Relaxed structures: Fm-3m SrF2(111) on P63mc CdBr2(0001) [4H polytype]

1 cell of SrF2(111) on 1 of CdBr2(0001), with [01-1] along [11-20]; the film is strained by −2.3% and −2.3% in the plane and +2.1% along its normal. The learned potential PET-MAD placed the film on the substrate, for up to three pairs of terminations. DFT then relaxed up to 6 Å on each side of the interface, with the rest of the substrate held and the rest of the film rigid, and the same atoms of each slab alone.

The interface (8 Br, 4 Cd, 12 F and 6 Sr atoms), relaxed in r2SCAN+rVV10:
30
Lattice="3.99 0 0 -1.995 3.4554 0 0 0 57.6" pbc="T T F"
Br 0 2.3 7.166
Cd 1.996 1.148 8.727
Br 1.995 3.451 10.287
Br 1.995 1.152 13.43
Cd 0 2.304 15.001
Br 0 0 16.571
Br 0 2.304 19.736
Cd 1.995 1.152 21.307
Br 0 0 22.877
Br 1.961 1.114 25.999
Cd -0.036 2.263 27.559
Br 1.957 3.414 29.109
F -0.061 2.249 31.708
Sr 1.934 3.4 32.566
F 1.934 1.097 33.452
F 1.932 3.4 35.071
Sr 1.932 1.096 35.95
F -0.063 2.248 36.825
F 1.932 1.096 38.478
Sr -0.063 2.248 39.354
F 1.932 3.399 40.23
F -0.063 2.248 41.883
Sr 1.932 3.4 42.759
F 1.932 1.096 43.635
F 1.932 3.4 45.288
Sr 1.929 1.092 46.167
F -0.064 2.25 47.048
F 1.935 1.095 48.67
Sr -0.06 2.245 49.557
F 1.933 3.402 50.427

The strained slab of Fm-3m SrF2(111) alone (12 F and 6 Sr atoms), relaxed in r2SCAN+rVV10:
18
Lattice="3.99 0 0 -1.995 3.4554 0 0 0 32" pbc="T T F"
F -0.068 2.246 6.629
Sr 1.925 3.396 7.501
F 1.927 1.091 8.387
F 1.926 3.397 10.007
Sr 1.925 1.092 10.889
F -0.07 2.244 11.769
F 1.925 1.092 13.422
Sr -0.07 2.244 14.298
F 1.925 3.396 15.174
F -0.07 2.244 16.827
Sr 1.925 3.396 17.703
F 1.925 1.092 18.579
F 1.925 3.396 20.232
Sr 1.922 1.088 21.11
F -0.071 2.246 21.992
F 1.928 1.092 23.614
Sr -0.067 2.242 24.5
F 1.926 3.398 25.371
